Relaxed point defects in Ni9Si4B2 (I-42m)

Each is one defect in a periodic cell, named by the atoms that it adds and removes. Nearby atoms may have rearranged, and its site needn't be the most stable one. Unless it was free, the lattice is the bulk crystal's, which may come from another functional.

One interstitial H atom (B2HNi9Si4), relaxed in r2SCAN with the lattice free:
16
Lattice="0.0114 0.0114 4.2151 4.2599 -4.3169 -10.5377 4.2487 4.2487 -10.5139" pbc="T T T"
Si 7.231 -1.342 -13.833
Ni 6.024 0.64 -13.639
Si 5.652 -2.921 -11.634
Ni 6.015 -0.68 -11.538
Ni 4.93 1.745 -11.532
Ni 4.272 -4.3 -10.493
B 4.281 -0.007 -10.477
Ni 4.958 -1.75 -9.416
H 5.143 -3.43 -9.332
B 4.283 0.002 -8.37
Ni 3.618 -1.749 -7.316
Ni 2.541 -0.661 -5.208
Ni 3.622 1.748 -5.215
Si 2.903 -2.912 -5.102
Ni 2.551 0.691 -3.094
Si 1.378 -1.376 -2.995
